Relaxed structures from a DFT study of the reaction O-H* + HfCl4 → O-HfCl3* + HCl (first ligand exchange) on hydroxylated α-Al2O3(1-102), with 4.1 terminal OH and 4.1 bridging OH per nm²

They can include metastable forms and reference structures, such as a clean host or a free molecule. Learned potentials proposed many of the starting structures, and made any amorphous part.

A slab (Al60Cl3H19HfO100), relaxed in r2SCAN+rVV10 with the first 65 atoms held:
183
Lattice="10.7983 0 0 0.6738 11.2722 0 0 0 27.5" pbc="T T F"
H 9.309 0.597 6
H 5.128 2.852 6.002
H 0.938 5.106 6
H 7.551 7.364 6.001
H 3.372 9.616 6.002
O 9.184 0.006 6.743
O 5 2.26 6.744
O 0.815 4.515 6.743
O 7.428 6.771 6.744
O 3.245 9.024 6.744
H 6.199 1.309 7.363
H 2.016 3.564 7.362
H 8.631 5.818 7.363
H 4.444 8.073 7.362
H 11.059 10.328 7.363
O 6.59 0.655 8.027
O 2.406 2.909 8.026
O 9.019 5.164 8.027
O 4.834 7.418 8.027
O 0.65 9.673 8.026
O 1.939 0.255 8.116
O 8.552 2.51 8.116
O 4.368 4.764 8.116
O 10.981 7.018 8.116
O 6.796 9.273 8.116
Al 8.48 0.653 8.254
Al 4.296 2.907 8.255
Al 10.91 5.162 8.255
Al 6.725 7.416 8.255
Al 2.541 9.671 8.255
Al 1.013 1.689 8.575
Al 7.627 3.944 8.575
Al 3.443 6.198 8.575
Al 10.056 8.452 8.575
Al 5.872 10.707 8.576
O 10.252 0.896 9.113
O 4.387 1.123 9.067
O 6.068 3.15 9.114
O 0.202 3.378 9.067
O 1.883 5.405 9.114
O 6.816 5.633 9.067
O 8.497 7.659 9.114
O 2.631 7.887 9.067
O 4.312 9.914 9.114
O 9.245 10.141 9.067
Al 2.867 0.288 9.807
Al 9.481 2.543 9.807
Al 5.297 4.797 9.807
Al 1.112 7.052 9.807
Al 7.726 9.306 9.807
Al 6.195 1.466 9.877
Al 2.01 3.721 9.877
Al 8.624 5.976 9.878
Al 4.439 8.23 9.877
Al 11.053 10.484 9.877
O 7.992 1.322 10.22
O 1.82 1.793 10.235
O 3.807 3.576 10.22
O 8.433 4.047 10.235
O 10.421 5.831 10.22
O 4.249 6.301 10.235
O 6.236 8.085 10.22
O 10.862 8.556 10.235
O 2.051 10.34 10.22
O 6.678 10.811 10.236
O 10.095 2.15 11.539
O 5.91 4.408 11.535
O 1.727 6.666 11.537
O 8.343 8.92 11.538
O 4.154 11.169 11.54
O 5.492 1.721 11.557
O 1.306 3.975 11.556
O 7.922 6.232 11.556
O 3.737 8.484 11.56
O 10.35 10.739 11.561
Al 8.585 0.926 11.9
Al 1.109 2.056 11.931
Al 4.4 3.178 11.9
Al 7.717 4.313 11.929
Al 11.02 5.435 11.903
Al 3.535 6.57 11.929
Al 6.831 7.689 11.9
Al 10.152 8.821 11.929
Al 2.651 9.945 11.906
Al 5.959 11.078 11.931
O 7.097 0.096 12.628
O 1.233 0.345 12.613
O 2.911 2.345 12.625
O 7.845 2.602 12.611
O 9.527 4.601 12.627
O 3.659 4.858 12.604
O 5.342 6.86 12.633
O 10.275 7.114 12.613
O 1.156 9.112 12.635
O 6.09 9.366 12.612
Al 3.039 0.639 13.331
Al 6.35 1.773 13.337
Al 9.656 2.89 13.307
Al 2.168 4.027 13.335
Al 5.462 5.144 13.309
Al 8.785 6.278 13.333
Al 1.289 7.398 13.321
Al 4.598 8.534 13.345
Al 7.897 9.66 13.306
Al 11.213 10.792 13.334
O 4.85 0.544 13.707
O 9.445 0.972 13.692
O 0.662 2.783 13.703
O 5.26 3.229 13.68
O 7.272 5.051 13.697
O 1.083 5.483 13.677
O 3.096 7.305 13.712
O 7.697 7.74 13.675
O 9.706 9.563 13.717
O 3.513 9.989 13.695
O 2.36 0.899 15.026
O 6.943 1.386 15.022
O 8.931 3.152 15.005
O 2.767 3.632 15.001
O 4.743 5.417 14.998
O 9.374 5.885 15.01
O 0.6 7.644 15.021
O 5.209 8.15 15.029
O 7.193 9.939 15
O 1.011 10.415 15.012
Al 5.448 0.164 15.442
Al 8.73 1.247 15.359
Al 1.309 2.394 15.43
Al 4.542 3.481 15.357
Al 7.884 4.663 15.423
Al 0.383 5.758 15.364
Al 3.673 6.897 15.446
Al 7.016 7.991 15.353
Al 10.337 9.105 15.415
Al 2.833 10.266 15.391
O 4.684 1.806 16.148
O 0.5 4.064 16.087
O 7.118 6.309 16.117
O 8.8 8.338 16.15
O 10.535 1.58 16.207
O 6.358 3.836 16.151
O 2.183 6.064 16.205
O 2.945 8.559 16.158
O 4.639 10.568 16.196
O 9.554 10.867 16.206
Al 9.767 3.293 16.645
Al 5.557 5.508 16.652
Al 7.988 10.033 16.653
Al 3.145 1.003 16.822
Al 1.393 7.738 16.816
Al 11.35 11.043 16.827
Al 4.758 8.794 16.876
Al 6.414 2.074 16.973
Al 2.25 4.289 17
Al 8.877 6.544 16.976
O 11.213 9.202 17.048
O 6.407 0.205 17.131
O 2.157 2.455 17.087
O 8.804 4.693 17.113
O 4.648 6.945 17.117
O 8.322 2.091 17.216
O 4.153 4.297 17.212
O 10.743 6.518 17.197
O 6.62 8.806 17.196
O 2.392 11.018 17.152
H 8.528 1.472 17.924
H 4.574 3.664 17.88
H 11.097 5.867 17.88
H 7.01 8.154 17.869
O 5.84 2.785 18.5
O 1.467 4.852 18.491
O 8.177 7.22 18.476
O 4.178 9.177 18.6
O 11.334 11.259 18.712
H 4.112 8.29 18.983
Hf 2.435 10.281 19.077
Cl 3.537 0.788 19.166
H 5.589 2.202 19.218
H 1.487 4.338 19.297
H 8.102 6.68 19.263
Cl 1.731 7.882 19.26
H 10.624 10.984 19.3
Cl 2.107 10.607 21.392

A slab (Al60Cl3H19HfO100), relaxed in r2SCAN+rVV10 with the first 65 atoms held:
183
Lattice="10.7983 0 0 0.6738 11.2722 0 0 0 27.5" pbc="T T F"
H 9.309 0.597 6
H 5.128 2.852 6.002
H 0.938 5.106 6
H 7.551 7.364 6.001
H 3.372 9.616 6.002
O 9.184 0.006 6.743
O 5 2.26 6.744
O 0.815 4.515 6.743
O 7.428 6.771 6.744
O 3.245 9.024 6.744
H 6.199 1.309 7.363
H 2.016 3.564 7.362
H 8.631 5.818 7.363
H 4.444 8.073 7.362
H 11.059 10.328 7.363
O 6.59 0.655 8.027
O 2.406 2.909 8.026
O 9.019 5.164 8.027
O 4.834 7.418 8.027
O 0.65 9.673 8.026
O 1.939 0.255 8.116
O 8.552 2.51 8.116
O 4.368 4.764 8.116
O 10.981 7.018 8.116
O 6.796 9.273 8.116
Al 8.48 0.653 8.254
Al 4.296 2.907 8.255
Al 10.91 5.162 8.255
Al 6.725 7.416 8.255
Al 2.541 9.671 8.255
Al 1.013 1.689 8.575
Al 7.627 3.944 8.575
Al 3.443 6.198 8.575
Al 10.056 8.452 8.575
Al 5.872 10.707 8.576
O 10.252 0.896 9.113
O 4.387 1.123 9.067
O 6.068 3.15 9.114
O 0.202 3.378 9.067
O 1.883 5.405 9.114
O 6.816 5.633 9.067
O 8.497 7.659 9.114
O 2.631 7.887 9.067
O 4.312 9.914 9.114
O 9.245 10.141 9.067
Al 2.867 0.288 9.807
Al 9.481 2.543 9.807
Al 5.297 4.797 9.807
Al 1.112 7.052 9.807
Al 7.726 9.306 9.807
Al 6.195 1.466 9.877
Al 2.01 3.721 9.877
Al 8.624 5.976 9.878
Al 4.439 8.23 9.877
Al 11.053 10.484 9.877
O 7.992 1.322 10.22
O 1.82 1.793 10.235
O 3.807 3.576 10.22
O 8.433 4.047 10.235
O 10.421 5.831 10.22
O 4.249 6.301 10.235
O 6.236 8.085 10.22
O 10.862 8.556 10.235
O 2.051 10.34 10.22
O 6.678 10.811 10.236
O 10.095 2.15 11.539
O 5.911 4.408 11.536
O 1.727 6.665 11.537
O 8.343 8.92 11.538
O 4.154 11.17 11.54
O 5.492 1.721 11.557
O 1.305 3.975 11.557
O 7.921 6.231 11.556
O 3.737 8.485 11.559
O 10.349 10.739 11.561
Al 8.585 0.927 11.9
Al 1.109 2.056 11.931
Al 4.4 3.178 11.9
Al 7.717 4.313 11.929
Al 11.019 5.435 11.902
Al 3.535 6.57 11.929
Al 6.831 7.688 11.9
Al 10.152 8.821 11.929
Al 2.65 9.945 11.905
Al 5.96 11.078 11.93
O 7.098 0.097 12.629
O 1.232 0.346 12.613
O 2.911 2.345 12.625
O 7.845 2.602 12.613
O 9.526 4.601 12.628
O 3.66 4.858 12.604
O 5.343 6.859 12.634
O 10.274 7.114 12.612
O 1.156 9.112 12.634
O 6.09 9.366 12.613
Al 3.039 0.638 13.328
Al 6.35 1.774 13.338
Al 9.655 2.891 13.311
Al 2.167 4.028 13.334
Al 5.462 5.144 13.31
Al 8.785 6.277 13.333
Al 1.289 7.398 13.318
Al 4.599 8.534 13.344
Al 7.897 9.659 13.305
Al 11.212 10.793 13.333
O 4.85 0.544 13.707
O 9.445 0.973 13.693
O 0.661 2.784 13.705
O 5.26 3.229 13.68
O 7.272 5.05 13.699
O 1.081 5.483 13.677
O 3.097 7.305 13.709
O 7.697 7.74 13.675
O 9.706 9.563 13.716
O 3.513 9.988 13.693
O 2.36 0.896 15.022
O 6.944 1.387 15.023
O 8.934 3.153 15.011
O 2.766 3.632 14.999
O 4.742 5.415 15.001
O 9.374 5.884 15.009
O 0.599 7.648 15.015
O 5.209 8.148 15.03
O 7.193 9.939 15
O 1.01 10.415 15.011
Al 5.45 0.165 15.442
Al 8.732 1.249 15.362
Al 1.31 2.391 15.429
Al 4.539 3.481 15.357
Al 7.885 4.664 15.428
Al 0.381 5.759 15.364
Al 3.673 6.896 15.443
Al 7.018 7.989 15.353
Al 10.336 9.107 15.414
Al 2.832 10.266 15.388
O 4.684 1.807 16.147
O 0.503 4.067 16.102
O 7.117 6.31 16.12
O 8.8 8.339 16.15
O 10.535 1.579 16.209
O 6.352 3.837 16.157
O 2.187 6.067 16.196
O 2.946 8.561 16.155
O 4.641 10.569 16.195
O 9.554 10.867 16.208
Al 9.769 3.293 16.659
Al 5.555 5.509 16.656
Al 7.987 10.033 16.654
Al 3.146 1.001 16.817
Al 1.391 7.737 16.8
Al 11.35 11.043 16.828
Al 4.759 8.794 16.872
Al 6.412 2.074 16.976
Al 2.237 4.281 17.005
Al 8.882 6.544 16.981
O 11.215 9.201 17.048
O 6.406 0.206 17.131
O 2.161 2.45 17.077
O 8.801 4.694 17.114
O 4.646 6.946 17.12
O 8.321 2.092 17.221
O 4.14 4.305 17.231
O 10.747 6.519 17.188
O 6.619 8.807 17.197
O 2.393 11.016 17.151
H 8.525 1.474 17.932
H 4.565 3.661 17.887
H 11.127 5.856 17.863
H 7.008 8.155 17.87
O 5.831 2.779 18.503
O 1.365 4.787 18.478
O 8.181 7.223 18.478
O 4.177 9.176 18.597
O 11.338 11.251 18.714
H 4.116 8.289 18.979
Hf 2.44 10.285 19.076
Cl 3.532 0.787 19.169
H 5.58 2.192 19.218
H 1.791 5 19.307
H 8.118 6.688 19.269
Cl 1.734 7.866 19.257
H 10.629 10.991 19.308
Cl 2.107 10.586 21.394

A slab (Al60Cl3H19HfO100), relaxed in r2SCAN+rVV10 with the first 65 atoms held:
183
Lattice="10.7983 0 0 0.6738 11.2722 0 0 0 27.5" pbc="T T F"
H 9.309 0.597 6
H 5.128 2.852 6.002
H 0.938 5.106 6
H 7.551 7.364 6.001
H 3.372 9.616 6.002
O 9.184 0.006 6.743
O 5 2.26 6.744
O 0.815 4.515 6.743
O 7.428 6.771 6.744
O 3.245 9.024 6.744
H 6.199 1.309 7.363
H 2.016 3.564 7.362
H 8.631 5.818 7.363
H 4.444 8.073 7.362
H 11.059 10.328 7.363
O 6.59 0.655 8.027
O 2.406 2.909 8.026
O 9.019 5.164 8.027
O 4.834 7.418 8.027
O 0.65 9.673 8.026
O 1.938 0.255 8.116
O 8.552 2.51 8.116
O 4.368 4.764 8.116
O 10.981 7.018 8.116
O 6.796 9.273 8.116
Al 8.48 0.653 8.254
Al 4.296 2.907 8.255
Al 10.91 5.162 8.255
Al 6.725 7.416 8.255
Al 2.541 9.671 8.254
Al 1.013 1.689 8.575
Al 7.627 3.944 8.575
Al 3.443 6.198 8.575
Al 10.056 8.452 8.575
Al 5.872 10.707 8.576
O 10.252 0.896 9.113
O 4.387 1.123 9.067
O 6.068 3.15 9.114
O 0.202 3.378 9.067
O 1.883 5.405 9.114
O 6.816 5.632 9.067
O 8.497 7.659 9.114
O 2.631 7.887 9.067
O 4.312 9.914 9.114
O 9.245 10.141 9.067
Al 2.867 0.288 9.807
Al 9.481 2.543 9.807
Al 5.297 4.797 9.807
Al 1.112 7.052 9.807
Al 7.726 9.306 9.807
Al 6.195 1.466 9.877
Al 2.01 3.721 9.877
Al 8.624 5.976 9.878
Al 4.439 8.23 9.877
Al 11.053 10.484 9.877
O 7.992 1.322 10.22
O 1.82 1.793 10.235
O 3.807 3.576 10.22
O 8.433 4.047 10.235
O 10.421 5.831 10.22
O 4.249 6.301 10.235
O 6.236 8.085 10.22
O 10.862 8.556 10.235
O 2.051 10.34 10.22
O 6.678 10.811 10.236
O 10.095 2.162 11.538
O 5.913 4.409 11.54
O 1.725 6.659 11.539
O 8.338 8.912 11.537
O 4.156 11.169 11.535
O 5.494 1.725 11.557
O 1.308 3.975 11.559
O 7.919 6.227 11.561
O 3.738 8.482 11.556
O 10.349 10.746 11.554
Al 8.591 0.934 11.903
Al 1.105 2.063 11.928
Al 4.4 3.179 11.901
Al 7.721 4.312 11.928
Al 11.02 5.436 11.907
Al 3.532 6.567 11.93
Al 6.829 7.688 11.9
Al 10.152 8.819 11.931
Al 2.646 9.938 11.899
Al 5.962 11.076 11.93
O 7.098 0.096 12.626
O 1.233 0.351 12.6
O 2.914 2.349 12.632
O 7.848 2.612 12.624
O 9.524 4.604 12.642
O 3.663 4.856 12.615
O 5.344 6.855 12.629
O 10.27 7.104 12.613
O 1.156 9.106 12.614
O 6.09 9.362 12.612
Al 3.034 0.631 13.309
Al 6.354 1.77 13.335
Al 9.658 2.897 13.333
Al 2.169 4.024 13.346
Al 5.466 5.147 13.31
Al 8.782 6.279 13.335
Al 1.288 7.402 13.325
Al 4.594 8.53 13.34
Al 7.9 9.657 13.306
Al 11.211 10.799 13.323
O 4.844 0.542 13.698
O 9.45 0.991 13.679
O 0.667 2.797 13.714
O 5.272 3.232 13.686
O 7.276 5.054 13.719
O 1.08 5.474 13.691
O 3.1 7.301 13.704
O 7.69 7.73 13.692
O 9.706 9.553 13.686
O 3.507 9.985 13.681
O 2.322 0.895 14.997
O 6.947 1.385 15.008
O 2.782 3.633 15.023
O 4.777 5.417 15.014
O 9.357 5.867 15.04
O 0.603 7.657 14.996
O 5.187 8.135 15.026
O 7.167 9.921 14.999
O 1.017 10.392 14.977
O 8.975 3.172 15.067
Al 5.453 0.154 15.427
Al 8.745 1.247 15.364
Al 1.265 2.377 15.439
Al 4.575 3.48 15.358
Al 7.912 4.626 15.414
Al 0.426 5.765 15.396
Al 3.685 6.918 15.449
Al 6.97 8.017 15.355
Al 10.374 9.154 15.397
Al 2.781 10.232 15.36
O 4.696 1.804 16.121
O 8.775 8.365 16.145
O 9.543 10.83 16.063
O 10.561 1.534 16.176
O 6.422 3.847 16.197
O 0.531 4.046 16.171
O 2.221 6.05 16.185
O 7.159 6.324 16.218
O 2.927 8.558 16.158
O 4.601 10.595 16.165
Al 8.023 10.062 16.641
Al 3.129 0.988 16.66
Al 5.564 5.513 16.672
Al 9.805 3.16 16.828
Al 8.935 6.637 16.795
Al 2.315 4.254 16.913
Al 1.382 7.76 16.881
Al 6.458 2.027 16.986
Al 4.653 8.829 16.989
O 11.193 9.216 17.046
Al 11.269 11.031 16.994
O 6.375 0.18 17.106
O 2.222 2.422 17.099
O 10.755 6.538 17.08
O 4.661 6.957 17.143
O 8.318 1.999 17.189
O 4.193 4.283 17.213
O 6.575 8.842 17.205
O 2.377 11.056 17.224
O 9 4.733 17.295
H 8.683 1.316 17.862
H 4.59 3.622 17.881
H 6.795 8.243 17.928
H 2.803 10.414 17.882
O 9.645 0.197 18.441
O 5.756 2.703 18.482
O 4.057 9.516 18.512
O 1.72 4.82 18.562
O 8.876 6.941 18.619
Hf 10.499 5.445 18.822
H 2.283 5.542 18.886
Cl 10.397 2.986 19.104
Cl 1.602 7.575 19.213
H 3.713 8.915 19.177
H 10.016 0.312 19.315
H 5.689 2.176 19.278
H 8.194 6.767 19.273
Cl 10.076 5.705 21.135

A slab (Al60Cl3H19HfO100), relaxed in r2SCAN+rVV10 with the first 65 atoms held:
183
Lattice="10.7983 0 0 0.6738 11.2722 0 0 0 27.5" pbc="T T F"
H 9.309 0.597 6
H 5.128 2.852 6.002
H 0.938 5.106 6
H 7.551 7.364 6.001
H 3.372 9.616 6.002
O 9.184 0.006 6.743
O 5 2.26 6.744
O 0.815 4.515 6.743
O 7.428 6.771 6.744
O 3.245 9.024 6.744
H 6.199 1.309 7.363
H 2.016 3.564 7.362
H 8.631 5.818 7.363
H 4.444 8.073 7.362
H 11.059 10.328 7.363
O 6.59 0.655 8.027
O 2.406 2.909 8.026
O 9.019 5.164 8.027
O 4.834 7.418 8.027
O 0.65 9.673 8.026
O 1.938 0.255 8.116
O 8.552 2.51 8.116
O 4.368 4.764 8.116
O 10.981 7.018 8.116
O 6.796 9.273 8.116
Al 8.48 0.653 8.254
Al 4.296 2.907 8.255
Al 10.91 5.162 8.255
Al 6.725 7.416 8.255
Al 2.541 9.671 8.254
Al 1.013 1.689 8.575
Al 7.627 3.944 8.575
Al 3.443 6.198 8.575
Al 10.056 8.452 8.575
Al 5.872 10.707 8.576
O 10.252 0.896 9.113
O 4.387 1.123 9.067
O 6.068 3.15 9.114
O 0.202 3.378 9.067
O 1.883 5.405 9.114
O 6.816 5.632 9.067
O 8.497 7.659 9.114
O 2.631 7.887 9.067
O 4.312 9.914 9.114
O 9.245 10.141 9.067
Al 2.867 0.288 9.807
Al 9.481 2.543 9.807
Al 5.297 4.797 9.807
Al 1.112 7.052 9.807
Al 7.726 9.306 9.807
Al 6.195 1.466 9.877
Al 2.01 3.721 9.877
Al 8.624 5.976 9.878
Al 4.439 8.23 9.877
Al 11.053 10.484 9.877
O 7.992 1.322 10.22
O 1.82 1.793 10.235
O 3.807 3.576 10.22
O 8.433 4.047 10.235
O 10.421 5.831 10.22
O 4.249 6.301 10.235
O 6.236 8.085 10.22
O 10.862 8.556 10.235
O 2.051 10.34 10.22
O 6.678 10.811 10.236
O 10.101 2.156 11.535
O 5.904 4.409 11.536
O 1.727 6.662 11.541
O 8.344 8.92 11.532
O 4.152 11.17 11.543
O 5.487 1.722 11.556
O 1.312 3.974 11.56
O 7.922 6.231 11.551
O 3.733 8.487 11.562
O 10.352 10.737 11.557
Al 8.589 0.926 11.898
Al 1.113 2.06 11.933
Al 4.394 3.177 11.903
Al 7.715 4.315 11.925
Al 11.029 5.433 11.903
Al 3.53 6.563 11.929
Al 6.832 7.686 11.898
Al 10.153 8.82 11.929
Al 2.645 9.951 11.91
Al 5.959 11.079 11.93
O 7.096 0.097 12.622
O 1.232 0.351 12.623
O 2.912 2.346 12.645
O 7.843 2.606 12.599
O 9.53 4.605 12.621
O 3.65 4.853 12.622
O 5.336 6.857 12.626
O 10.283 7.111 12.614
O 1.158 9.111 12.635
O 6.091 9.366 12.606
Al 3.041 0.633 13.342
Al 6.353 1.778 13.329
Al 9.659 2.895 13.301
Al 5.461 5.142 13.306
Al 8.797 6.271 13.326
Al 1.279 7.403 13.335
Al 4.589 8.543 13.324
Al 7.902 9.664 13.297
Al 11.208 10.788 13.337
Al 2.162 4.016 13.369
O 4.853 0.541 13.708
O 9.44 0.974 13.663
O 0.67 2.798 13.711
O 5.256 3.228 13.681
O 7.27 5.056 13.688
O 1.086 5.48 13.7
O 3.092 7.308 13.713
O 7.71 7.736 13.656
O 9.707 9.551 13.708
O 3.507 9.996 13.71
O 2.376 0.91 15.048
O 6.95 1.388 15.006
O 8.925 3.173 14.979
O 4.731 5.408 14.995
O 9.379 5.888 15.008
O 0.607 7.657 15.041
O 5.24 8.139 14.983
O 7.189 9.924 15
O 1.005 10.406 15.014
O 2.755 3.596 15.079
Al 8.739 1.242 15.337
Al 7.055 7.983 15.322
Al 5.476 0.174 15.435
Al 1.287 2.368 15.449
Al 4.566 3.468 15.372
Al 7.885 4.663 15.409
Al 0.387 5.774 15.396
Al 3.633 6.856 15.426
Al 10.329 9.11 15.433
Al 2.795 10.296 15.424
O 10.527 1.595 16.075
O 4.694 1.799 16.148
O 6.366 3.835 16.137
O 7.108 6.313 16.1
O 9.535 10.838 16.127
O 0.514 4.062 16.173
O 2.173 6.057 16.196
O 8.771 8.33 16.164
O 2.973 8.592 16.163
O 4.641 10.545 16.193
Al 9.741 3.273 16.632
Al 5.556 5.513 16.648
Al 4.792 8.751 16.673
Al 7.989 10.034 16.667
Al 3.199 0.954 16.828
Al 11.296 11.038 16.845
Al 1.421 7.795 16.878
Al 6.463 2.068 16.997
Al 2.279 4.288 17.009
Al 8.846 6.535 16.988
O 6.41 0.208 17.112
O 8.792 4.688 17.101
O 4.64 6.968 17.081
O 11.185 9.216 17.085
O 8.363 2.055 17.199
O 2.12 2.39 17.246
O 4.174 4.285 17.21
O 10.713 6.536 17.203
O 6.563 8.832 17.234
O 2.346 11.109 17.205
H 8.738 1.438 17.871
H 4.64 3.659 17.883
H 11.035 5.893 17.877
H 6.949 8.152 17.886
O 10.274 0.537 18.447
O 5.853 2.842 18.479
O 8.105 7.194 18.47
O 1.702 4.992 18.563
O 2.088 7.501 18.596
H 2.042 6.511 18.834
Cl 3.835 0.574 19.04
Hf 1.243 0.744 19.092
H 5.586 2.288 19.215
H 1.574 4.387 19.307
H 8.022 6.678 19.272
H 1.833 8.094 19.322
Cl 1.011 2.634 20.546
Cl 1.913 10.134 20.557
